Relaxed structures from a DFT study of InEt3 adsorbed on hydroxylated β-Ga2O3(010), with 5.8 terminal OH and 5.8 bridging OH per nm²

They can include metastable forms and reference structures, such as a clean host or a free molecule. Learned potentials proposed many of the starting structures, and made any amorphous part.

A slab (C6Ga48H47InO88), relaxed in r2SCAN+rVV10 with the first 64 atoms held:
190
Lattice="11.595 0 0 -2.9132 11.8541 0 0 0 36" pbc="T T F"
H 0.086 2.013 5
H 5.877 2.017 5.003
H 3.481 5.823 5.08
H 9.279 5.826 5.08
H 0.776 6.104 5.14
H 6.575 6.106 5.142
H 3.143 9.469 5.338
H 8.938 9.467 5.337
O 2.661 6.245 5.365
O 8.458 6.245 5.366
O -0.102 5.953 5.536
O 5.697 5.956 5.538
O 2.764 10.25 5.752
O 8.56 10.249 5.751
O -0.211 1.915 5.909
O 5.583 1.913 5.912
H -0.789 7.461 6.334
H 5.008 7.463 6.335
H 4.661 0.448 6.402
H 10.461 0.448 6.402
H -1.98 11.414 6.382
H 3.818 11.414 6.382
H 4.384 3.201 6.571
H 10.173 3.206 6.567
Ga 0.117 4.928 7.009
Ga 5.914 4.929 7.009
Ga 2.827 6.977 6.999
Ga 8.624 6.977 7
O 1.466 0.061 7.066
O 7.263 0.061 7.067
O -1.32 7.886 7.054
O 4.476 7.888 7.054
O 1.3 11.826 7.138
O 7.098 11.827 7.137
O 1.547 3.789 7.156
O 7.344 3.789 7.156
O 4.306 3.982 7.152
O 10.102 3.982 7.155
O 1.374 8.075 7.207
O 7.172 8.075 7.207
Ga 1.709 9.922 7.244
Ga 7.506 9.922 7.244
Ga 1.116 1.959 7.26
Ga 6.912 1.959 7.261
Ga 2.921 4.041 8.534
Ga 8.717 4.042 8.535
Ga 4.236 1.048 8.644
Ga 10.034 1.049 8.644
O 2.686 2.036 8.598
O 8.483 2.036 8.598
O 0.06 5.902 8.586
O 5.857 5.903 8.587
O 2.857 5.961 8.554
O 8.654 5.961 8.554
Ga -0.029 7.827 8.558
Ga 5.768 7.827 8.558
O 0.17 9.835 8.603
O 5.967 9.835 8.604
Ga -1.381 10.825 8.586
Ga 4.416 10.825 8.587
O 2.834 9.941 8.747
O 8.632 9.941 8.747
O 0.025 1.931 8.768
O 5.823 1.93 8.769
O 4.154 3.978 10.045
O -1.289 7.874 10.044
O 4.507 7.885 10.039
O 1.544 3.847 10.132
O 7.338 3.853 10.134
O 9.946 3.986 10.053
Ga -0.033 4.842 10.076
Ga 5.762 4.846 10.076
Ga 2.902 7.003 10.07
Ga 8.695 7.003 10.072
O 1.33 8.006 10.138
O 7.128 8.017 10.14
O 4.279 0.043 10.185
O 10.072 0.052 10.19
Ga 1.329 1.869 10.216
Ga 7.126 1.876 10.218
Ga 1.546 9.984 10.211
Ga 7.347 9.995 10.213
O -1.401 11.812 10.155
O 4.39 11.82 10.152
O 2.78 2.051 11.645
O 8.571 2.065 11.649
Ga 2.99 4.042 11.559
Ga 8.781 4.056 11.57
O 0.049 5.883 11.593
O 5.843 5.907 11.581
O 2.825 5.959 11.586
O 8.607 5.973 11.596
Ga -0.124 7.801 11.573
Ga 5.674 7.824 11.565
O 0.095 9.79 11.642
O 5.89 9.812 11.647
Ga 4.355 1.055 11.727
Ga 10.15 1.071 11.732
O 0.177 1.923 11.746
O 2.707 9.929 11.741
O 8.5 9.947 11.748
Ga -1.474 10.799 11.704
Ga 4.314 10.809 11.698
O 5.963 1.932 11.751
O 4.295 3.991 13.003
O 10.066 4 13.021
O -1.409 7.852 13.025
O 4.378 7.87 13.008
Ga 0.07 4.858 13.116
Ga 5.869 4.896 13.105
Ga 2.803 6.962 13.125
Ga 8.589 6.988 13.132
O 4.295 0.02 13.247
Ga 1.445 1.873 13.234
Ga 7.219 1.906 13.234
O 1.648 3.901 13.163
O 7.423 3.913 13.168
O 1.241 7.934 13.163
O 7.029 7.973 13.163
Ga 1.439 9.942 13.227
Ga 7.231 9.987 13.234
O 4.372 11.832 13.236
O 10.081 0.063 13.269
O -1.407 11.807 13.253
Ga 3.176 4.005 14.504
Ga 8.971 4.016 14.539
Ga -0.296 7.828 14.544
Ga 5.489 7.873 14.522
O 0.08 1.996 14.634
O 2.846 2.145 14.581
O 8.579 2.162 14.611
O 0.08 5.919 14.634
O 5.886 5.971 14.615
O 0.049 9.682 14.583
O 5.829 9.725 14.608
O 2.845 5.898 14.656
O 8.616 5.925 14.659
O 2.746 9.877 14.748
O 8.527 9.898 14.732
Ga 4.254 1.005 14.814
Ga 10.049 1.091 14.824
O 5.894 1.963 14.779
Ga -1.403 10.781 14.801
Ga 4.376 10.82 14.786
H 5.397 5.517 15.34
H 3.379 6.404 15.341
H -0.399 5.445 15.361
H 9.139 6.414 15.356
H 6.468 1.561 15.472
H 0.41 2.382 15.465
H 2.186 10.288 15.451
H 7.999 10.297 15.46
H 5.013 3.444 15.917
O 10.175 4.101 15.949
O 4.378 4.177 15.956
O -1.355 7.527 16.031
O 4.415 7.527 15.989
O 7.295 0.008 16.277
O 10.239 0.048 16.288
O 1.496 11.798 16.272
H 3.958 8.273 16.387
O -1.255 11.518 16.435
H -1.662 8.309 16.498
H 1.214 3.805 16.563
H 0.613 11.672 16.668
H 6.469 11.805 16.731
H 0.819 0.009 16.765
H 9.811 4.21 16.831
H 3.567 11.735 16.786
H 1.835 2.166 16.875
H 1.948 6.664 17.044
C 1.577 3.117 17.346
H 6.642 3.48 17.26
H -0.423 2.459 17.998
H 4.999 1.724 18.146
In 3.468 3.991 18.117
C 1.982 6.74 18.135
C 6.527 3.258 18.329
C 0.486 2.923 18.401
H 4.134 6.617 18.41
H 1.909 7.806 18.386
H 1.066 6.269 18.5
H 7.34 2.57 18.588
C 5.149 2.679 18.661
C 3.233 6.084 18.722
H 0.19 3.872 18.857
H 6.71 4.196 18.858
H 0.833 2.278 19.213
H 5.094 2.456 19.73
H 3.208 6.13 19.815

A slab (C6Ga48H47InO88), relaxed in r2SCAN+rVV10 with the first 64 atoms held:
190
Lattice="11.595 0 0 -2.9132 11.8541 0 0 0 36" pbc="T T F"
H 0.086 2.013 5
H 5.877 2.017 5.003
H 3.481 5.823 5.08
H 9.279 5.826 5.08
H 0.776 6.104 5.14
H 6.575 6.106 5.142
H 3.143 9.469 5.338
H 8.938 9.467 5.337
O 2.661 6.245 5.365
O 8.458 6.245 5.366
O -0.102 5.953 5.536
O 5.697 5.956 5.538
O 2.764 10.25 5.752
O 8.56 10.249 5.751
O -0.211 1.915 5.909
O 5.583 1.913 5.912
H -0.789 7.461 6.334
H 5.008 7.463 6.335
H 4.661 0.448 6.402
H 10.461 0.448 6.402
H -1.98 11.414 6.382
H 3.818 11.414 6.382
H 4.384 3.201 6.571
H 10.173 3.206 6.567
Ga 0.117 4.928 7.009
Ga 5.914 4.929 7.009
Ga 2.827 6.977 6.999
Ga 8.624 6.977 7
O 1.466 0.061 7.066
O 7.263 0.061 7.067
O -1.32 7.886 7.054
O 4.476 7.888 7.054
O 1.3 11.826 7.138
O 7.098 11.827 7.137
O 1.547 3.789 7.156
O 7.344 3.789 7.156
O 4.306 3.982 7.152
O 10.102 3.982 7.155
O 1.374 8.075 7.207
O 7.172 8.075 7.207
Ga 1.709 9.922 7.244
Ga 7.506 9.922 7.244
Ga 1.116 1.959 7.26
Ga 6.912 1.959 7.261
Ga 2.921 4.041 8.534
Ga 8.717 4.042 8.535
Ga 4.236 1.048 8.644
Ga 10.034 1.049 8.644
O 2.686 2.036 8.598
O 8.483 2.036 8.598
O 0.06 5.902 8.586
O 5.857 5.903 8.587
O 2.857 5.961 8.554
O 8.654 5.961 8.554
Ga -0.029 7.827 8.558
Ga 5.768 7.827 8.558
O 0.17 9.835 8.603
O 5.967 9.835 8.604
Ga -1.381 10.825 8.586
Ga 4.416 10.825 8.587
O 2.834 9.941 8.747
O 8.632 9.941 8.747
O 0.025 1.931 8.768
O 5.823 1.93 8.769
O 4.152 3.979 10.048
O 9.946 3.983 10.049
O -1.291 7.877 10.042
O 4.504 7.88 10.039
O 1.544 3.847 10.135
O 7.338 3.851 10.133
Ga -0.034 4.838 10.071
Ga 5.762 4.843 10.074
Ga 2.898 6.998 10.075
Ga 8.696 7.003 10.073
O 1.33 8.009 10.139
O 7.128 8.014 10.139
O 4.277 0.046 10.188
O 10.073 0.049 10.188
Ga 1.328 1.869 10.22
Ga 7.126 1.874 10.217
Ga 1.547 9.988 10.21
Ga 7.348 9.993 10.213
O -1.4 11.814 10.156
O 4.393 11.819 10.152
O 8.572 2.062 11.648
Ga 2.991 4.039 11.566
Ga 8.782 4.051 11.566
O 0.05 5.893 11.577
O 5.842 5.902 11.579
O 2.82 5.955 11.596
O 8.607 5.967 11.596
Ga -0.125 7.81 11.569
Ga 5.672 7.819 11.563
O 0.093 9.797 11.645
O 5.891 9.801 11.645
Ga 4.351 1.057 11.732
Ga 10.153 1.07 11.729
O 0.177 1.924 11.746
O 5.961 1.932 11.749
O 2.778 2.056 11.655
O 2.707 9.935 11.74
O 8.506 9.942 11.747
Ga -1.476 10.809 11.71
Ga 4.319 10.805 11.696
O 4.293 3.99 13.012
O 10.075 4.005 13.01
O -1.413 7.848 13.022
O 4.38 7.86 13.011
Ga 0.073 4.879 13.099
Ga 5.871 4.891 13.102
Ga 2.802 6.959 13.138
Ga 8.594 6.967 13.141
Ga 7.217 1.902 13.229
O 1.637 3.901 13.183
O 7.427 3.909 13.165
O 1.245 7.941 13.157
O 7.041 7.962 13.168
Ga 1.441 9.947 13.225
Ga 7.242 9.971 13.234
O 4.372 11.829 13.233
O 4.284 0.026 13.255
O 10.071 0.04 13.25
Ga 1.431 1.887 13.256
O -1.423 11.822 13.26
Ga 3.189 4.005 14.528
Ga 8.984 3.999 14.532
Ga -0.299 7.84 14.537
Ga 5.498 7.866 14.52
O 0.051 1.954 14.648
O 2.835 2.152 14.612
O 8.579 2.155 14.606
O 0.105 5.946 14.613
O 5.9 5.968 14.61
O 0.044 9.688 14.58
O 5.832 9.716 14.599
O 2.854 5.895 14.675
O 8.639 5.899 14.673
O 2.744 9.874 14.741
O 8.531 9.909 14.745
Ga 4.242 1.005 14.83
Ga 10.021 1.042 14.812
O 5.891 1.96 14.768
Ga -1.402 10.795 14.806
Ga 4.377 10.807 14.776
H 0.032 2.711 15.261
H -0.349 5.454 15.342
H 5.42 5.507 15.339
H 3.386 6.407 15.359
H 9.163 6.398 15.365
H 2.195 10.297 15.447
H 6.467 1.576 15.468
H 8 10.317 15.47
H 5.086 3.426 15.795
O 10.315 4.049 15.853
O 4.441 4.139 15.946
O -1.358 7.518 16.022
O 4.424 7.522 15.986
O 10.199 0.009 16.281
O 1.538 11.794 16.279
O 4.398 11.833 16.275
H 4.013 8.266 16.433
O -1.188 11.518 16.436
H -1.698 8.293 16.478
H 1.536 3.708 16.581
H 7.125 3.943 16.554
H 0.967 0.177 16.737
H 0.655 11.65 16.671
H 6.42 11.752 16.704
H 10.017 4.054 16.767
H 3.572 11.728 16.77
H 0.468 2.618 17.455
H 8.275 2.987 17.493
C 1.3 3.324 17.586
C 7.387 3.628 17.576
H 2.42 6.556 17.608
H 2.787 1.767 17.745
H 6.045 1.939 17.787
H 0.914 4.18 18.145
H 7.672 4.54 18.109
C 2.509 2.69 18.263
C 6.231 2.906 18.268
In 4.296 3.967 18.304
H 4.894 6.618 18.333
C 2.749 6.676 18.645
C 4.13 6.067 18.887
H 2.718 7.75 18.87
H 2.249 2.399 19.285
H 6.52 2.665 19.295
H 1.986 6.203 19.269
H 4.397 6.145 19.946

A slab (C6Ga48H47InO88), relaxed in r2SCAN+rVV10 with the first 64 atoms held:
190
Lattice="11.595 0 0 -2.9132 11.8541 0 0 0 36" pbc="T T F"
H 0.086 2.013 5
H 5.877 2.017 5.003
H 3.481 5.823 5.08
H 9.279 5.826 5.08
H 0.776 6.104 5.14
H 6.575 6.106 5.142
H 3.143 9.469 5.338
H 8.938 9.467 5.337
O 2.661 6.245 5.365
O 8.458 6.245 5.366
O -0.102 5.953 5.536
O 5.697 5.956 5.538
O 2.764 10.25 5.752
O 8.56 10.249 5.751
O -0.211 1.915 5.909
O 5.583 1.913 5.912
H -0.789 7.461 6.334
H 5.008 7.463 6.335
H 4.661 0.448 6.402
H 10.461 0.448 6.402
H -1.98 11.414 6.382
H 3.818 11.414 6.382
H 4.384 3.201 6.571
H 10.173 3.206 6.567
Ga 0.117 4.928 7.009
Ga 5.914 4.929 7.009
Ga 2.827 6.977 6.999
Ga 8.624 6.977 7
O 1.466 0.061 7.066
O 7.263 0.061 7.067
O -1.32 7.886 7.054
O 4.476 7.888 7.054
O 1.3 11.826 7.138
O 7.098 11.827 7.137
O 1.547 3.789 7.156
O 7.344 3.789 7.156
O 4.306 3.982 7.152
O 10.102 3.982 7.155
O 1.374 8.075 7.207
O 7.172 8.075 7.207
Ga 1.709 9.922 7.244
Ga 7.506 9.922 7.244
Ga 1.116 1.959 7.26
Ga 6.912 1.959 7.261
Ga 2.921 4.041 8.534
Ga 8.717 4.042 8.535
Ga 4.236 1.048 8.644
Ga 10.034 1.049 8.644
O 2.686 2.036 8.598
O 8.483 2.036 8.598
O 0.06 5.902 8.586
O 5.857 5.903 8.587
O 2.857 5.961 8.554
O 8.654 5.961 8.554
Ga -0.029 7.827 8.558
Ga 5.768 7.827 8.558
O 0.17 9.835 8.603
O 5.967 9.835 8.604
Ga -1.381 10.825 8.586
Ga 4.416 10.825 8.587
O 2.834 9.941 8.747
O 8.632 9.941 8.747
O 0.025 1.931 8.768
O 5.823 1.93 8.769
O 4.149 3.982 10.049
O 9.949 3.975 10.044
O -1.294 7.886 10.036
O 4.504 7.881 10.04
O 1.54 3.849 10.134
O 7.337 3.844 10.132
Ga -0.036 4.839 10.071
Ga 5.763 4.84 10.071
Ga 2.897 7.004 10.071
Ga 8.694 7.008 10.063
O 1.33 8.017 10.139
O 7.128 8.017 10.14
O 4.273 0.05 10.191
O 10.074 0.047 10.189
Ga 1.327 1.869 10.222
Ga 7.125 1.865 10.221
Ga 1.55 9.996 10.213
Ga 7.347 9.993 10.216
O -1.403 11.814 10.157
O 4.396 11.811 10.159
Ga 2.982 4.045 11.564
Ga 8.781 4.034 11.556
O 0.045 5.909 11.57
O 5.849 5.905 11.573
O 2.812 5.964 11.59
O 8.611 5.953 11.571
Ga -0.126 7.825 11.557
Ga 5.668 7.822 11.568
Ga 4.348 1.064 11.738
Ga 10.152 1.058 11.737
O 0.171 1.92 11.744
O 5.968 1.915 11.743
O 2.773 2.064 11.661
O 8.575 2.053 11.659
O 0.09 9.802 11.652
O 5.889 9.8 11.651
O 2.705 9.943 11.749
Ga -1.479 10.816 11.715
Ga 4.32 10.812 11.716
O 8.504 9.941 11.753
O 4.287 4.013 13.002
O 10.092 4.012 12.992
O -1.425 7.848 13.008
O 4.382 7.85 13.021
Ga 0.079 4.909 13.095
Ga 5.878 4.89 13.091
Ga 2.799 6.96 13.135
Ga 8.588 6.952 13.103
O 1.628 3.921 13.175
O 7.431 3.899 13.159
O 1.24 7.945 13.162
O 7.045 7.949 13.165
Ga 1.446 9.964 13.238
Ga 7.243 9.953 13.243
O 4.259 0.035 13.262
O 10.069 0.025 13.261
Ga 1.407 1.903 13.262
Ga 7.202 1.891 13.259
O -1.438 11.831 13.262
O 4.364 11.823 13.268
Ga 3.211 4.002 14.525
Ga 9.008 3.979 14.505
Ga 5.487 7.847 14.541
Ga -0.302 7.853 14.508
O 0.012 1.977 14.639
O 5.816 1.973 14.64
O 2.782 2.174 14.628
O 8.579 2.159 14.635
O 8.624 5.864 14.627
O 0.069 5.975 14.632
O 5.899 5.953 14.61
O 0.036 9.69 14.592
O 5.842 9.689 14.59
O 2.846 5.891 14.667
O 2.74 9.887 14.742
Ga 4.205 1.032 14.831
Ga 10.006 1.022 14.826
O 8.549 9.895 14.786
Ga -1.393 10.825 14.817
Ga 4.392 10.795 14.816
H -0.029 2.746 15.235
H 5.774 2.74 15.24
H -0.398 5.434 15.327
H 5.444 5.461 15.336
H 9.124 6.373 15.317
H 3.364 6.401 15.362
H 2.21 10.301 15.466
H 8.011 10.368 15.478
O 10.345 4.077 15.84
O 4.537 4.044 15.868
O -1.556 7.659 15.942
H 9.413 8.401 15.912
O 4.426 7.502 16.021
O 1.545 11.84 16.281
O 7.344 11.824 16.271
O 4.58 11.541 16.437
O -1.206 11.644 16.4
H 4.018 8.259 16.452
H 1.427 7.56 16.619
H 0.867 0.138 16.724
H 6.672 0.095 16.739
H 0.682 11.699 16.708
H 6.481 11.658 16.691
H 4.225 4.099 16.776
H 10.057 4.172 16.756
H 1.341 5.074 17.071
H 8.172 5.383 17.109
H 2.909 5.731 17.572
C 1.269 7.181 17.641
H 8.041 9.12 17.552
C 1.829 5.765 17.768
C 8.229 5.361 18.203
In -0.867 7.367 18.162
H 1.827 7.867 18.287
H -1.275 10.058 18.338
H 7.754 4.428 18.529
H 10.269 4.624 18.514
H 7.595 6.181 18.546
C 8.308 9.298 18.602
C 9.66 5.511 18.732
H 1.672 5.361 18.771
C -1.779 9.232 18.847
H 7.884 10.275 18.86
H 7.769 8.548 19.186
H 9.627 5.54 19.827
H -1.57 9.35 19.914

A slab (C6Ga48H47InO88), relaxed in r2SCAN+rVV10 with the first 64 atoms held:
190
Lattice="11.595 0 0 -2.9132 11.8541 0 0 0 36" pbc="T T F"
H 0.086 2.013 5
H 5.877 2.017 5.003
H 3.481 5.823 5.08
H 9.279 5.826 5.08
H 0.776 6.104 5.14
H 6.575 6.106 5.142
H 3.143 9.469 5.338
H 8.938 9.467 5.337
O 2.661 6.245 5.365
O 8.458 6.245 5.366
O -0.102 5.953 5.536
O 5.697 5.956 5.538
O 2.764 10.25 5.752
O 8.56 10.249 5.751
O -0.211 1.915 5.909
O 5.583 1.913 5.912
H -0.789 7.461 6.334
H 5.008 7.463 6.335
H 4.661 0.448 6.402
H 10.461 0.448 6.402
H -1.98 11.414 6.382
H 3.818 11.414 6.382
H 4.384 3.201 6.571
H 10.173 3.206 6.567
Ga 0.117 4.928 7.009
Ga 5.914 4.929 7.009
Ga 2.827 6.977 6.999
Ga 8.624 6.977 7
O 1.466 0.061 7.066
O 7.263 0.061 7.067
O -1.32 7.886 7.054
O 4.476 7.888 7.054
O 1.3 11.826 7.138
O 7.098 11.827 7.137
O 1.547 3.789 7.156
O 7.344 3.789 7.156
O 4.306 3.982 7.152
O 10.102 3.982 7.155
O 1.374 8.075 7.207
O 7.172 8.075 7.207
Ga 1.709 9.922 7.244
Ga 7.506 9.922 7.244
Ga 1.116 1.959 7.26
Ga 6.912 1.959 7.261
Ga 2.921 4.041 8.534
Ga 8.717 4.042 8.535
Ga 4.236 1.048 8.644
Ga 10.034 1.049 8.644
O 2.686 2.036 8.598
O 8.483 2.036 8.598
O 0.06 5.902 8.586
O 5.857 5.903 8.587
O 2.857 5.961 8.554
O 8.654 5.961 8.554
Ga -0.029 7.827 8.558
Ga 5.768 7.827 8.558
O 0.17 9.835 8.603
O 5.967 9.835 8.604
Ga -1.381 10.825 8.586
Ga 4.416 10.825 8.587
O 2.834 9.941 8.747
O 8.632 9.941 8.747
O 0.025 1.931 8.768
O 5.823 1.93 8.769
O -1.289 7.882 10.041
O 4.508 7.876 10.042
O 1.542 3.849 10.136
O 7.338 3.848 10.133
O 4.148 3.98 10.055
O 9.946 3.981 10.051
Ga -0.035 4.838 10.072
Ga 5.76 4.841 10.074
Ga 2.899 7.003 10.069
Ga 8.7 7.007 10.066
O 1.331 8.014 10.136
O 7.13 8.01 10.138
O 4.277 0.05 10.19
O 10.072 0.049 10.188
Ga 1.329 1.873 10.22
Ga 7.123 1.871 10.218
Ga 1.549 9.993 10.212
Ga 7.346 9.992 10.215
O -1.402 11.817 10.155
O 4.393 11.816 10.156
Ga 2.983 4.046 11.576
Ga 8.776 4.049 11.564
O 0.046 5.9 11.574
O 5.841 5.888 11.586
O 2.809 5.962 11.585
O 8.607 5.964 11.583
Ga -0.117 7.818 11.565
Ga 5.683 7.808 11.564
O 0.091 9.805 11.646
O 5.893 9.793 11.64
Ga 4.348 1.063 11.736
Ga 10.154 1.065 11.731
O 0.172 1.929 11.744
O 5.961 1.937 11.746
O 2.775 2.065 11.656
O 8.574 2.063 11.657
O 2.707 9.934 11.744
O 8.507 9.94 11.745
Ga -1.479 10.814 11.71
Ga 4.323 10.798 11.701
O 4.262 4.017 13.043
O 10.07 4.039 13.015
O -1.414 7.839 13.015
O 4.396 7.83 13.013
Ga 0.078 4.899 13.102
Ga 5.856 4.862 13.11
Ga 2.792 6.975 13.117
Ga 8.598 6.966 13.115
O 1.234 7.953 13.146
O 10.068 0.034 13.25
Ga 7.219 1.884 13.232
O 1.625 3.91 13.19
O 7.437 3.915 13.173
O 7.055 7.963 13.165
Ga 1.437 9.966 13.231
Ga 7.249 9.966 13.238
O 4.374 11.818 13.241
O 4.278 0.042 13.264
Ga 1.42 1.89 13.256
O -1.431 11.824 13.258
Ga 8.998 3.975 14.532
Ga -0.312 7.852 14.535
Ga 5.484 7.865 14.528
O 0.019 1.961 14.634
O 2.803 2.15 14.605
O 8.576 2.146 14.623
Ga 3.16 4.006 14.565
O 2.861 5.929 14.644
O 5.949 5.937 14.641
O 0.096 5.965 14.623
O 0.036 9.688 14.59
O 5.834 9.704 14.577
O 5.856 2.013 14.653
O 8.567 5.907 14.703
O 2.739 9.876 14.729
Ga 10.01 1.016 14.823
Ga 4.244 1.052 14.833
O 8.538 9.919 14.759
Ga -1.398 10.816 14.817
Ga 4.38 10.801 14.793
H 6.884 5.886 14.945
H 0.01 2.706 15.26
H 3.361 6.436 15.347
H -0.354 5.468 15.351
H 9.139 6.44 15.366
H 2.206 10.294 15.448
H 6.326 2.066 15.498
H 8.004 10.35 15.473
O 10.314 4.076 15.859
O -1.45 7.505 15.973
O 4.456 7.513 16.016
H 4.636 4.888 16.139
O 4.114 4.072 16.152
O 1.582 11.844 16.273
O 7.302 11.831 16.28
H -1.851 8.276 16.384
O -1.159 11.561 16.431
O 4.518 11.628 16.383
H 6.849 3.911 16.528
H 4.095 8.269 16.488
H 1.002 0.229 16.735
H 1.556 2.754 16.696
H 0.711 11.709 16.693
H 6.433 11.691 16.696
H 10.019 4.052 16.774
H 3.65 11.786 16.779
H 8.157 3.015 17.319
C 7.219 3.556 17.503
H 2.454 6.234 17.616
H 6.025 1.748 17.662
C 1.251 2.857 17.742
H 0.333 2.264 17.866
H 0.982 3.905 17.903
H 7.455 4.453 18.083
C 6.184 2.681 18.212
In 4.196 3.609 18.43
H 4.898 6.257 18.39
H 2.608 1.351 18.502
C 2.378 2.406 18.671
C 2.754 6.378 18.659
H 2.742 7.459 18.85
C 4.113 5.742 18.953
H 6.571 2.381 19.189
H 1.964 5.941 19.275
H 2.06 2.49 19.715
H 4.367 5.864 20.01

The free adsorbate (C6H15In), relaxed in r2SCAN+rVV10:
22
C6H15In
In 0.204 -0.315 -0.224
C 3.257 -0.669 0.414
C 2.038 -1.483 -0.012
H 4.153 -1.29 0.517
H 3.097 -0.174 1.374
H 3.493 0.115 -0.309
H 1.83 -2.282 0.707
H 2.217 -1.988 -0.966
C -2.702 -1.217 0.334
C -1.711 -1.179 -0.832
H -2.881 -0.223 0.75
H -3.676 -1.616 0.033
H -2.345 -1.846 1.154
H -2.113 -0.568 -1.646
H -1.555 -2.182 -1.237
C -0.991 2.586 -0.281
C 0.213 1.819 0.261
H -1.041 2.543 -1.372
H -1.933 2.178 0.093
H -0.967 3.646 -0.005
H 0.263 1.899 1.352
H 1.15 2.248 -0.106
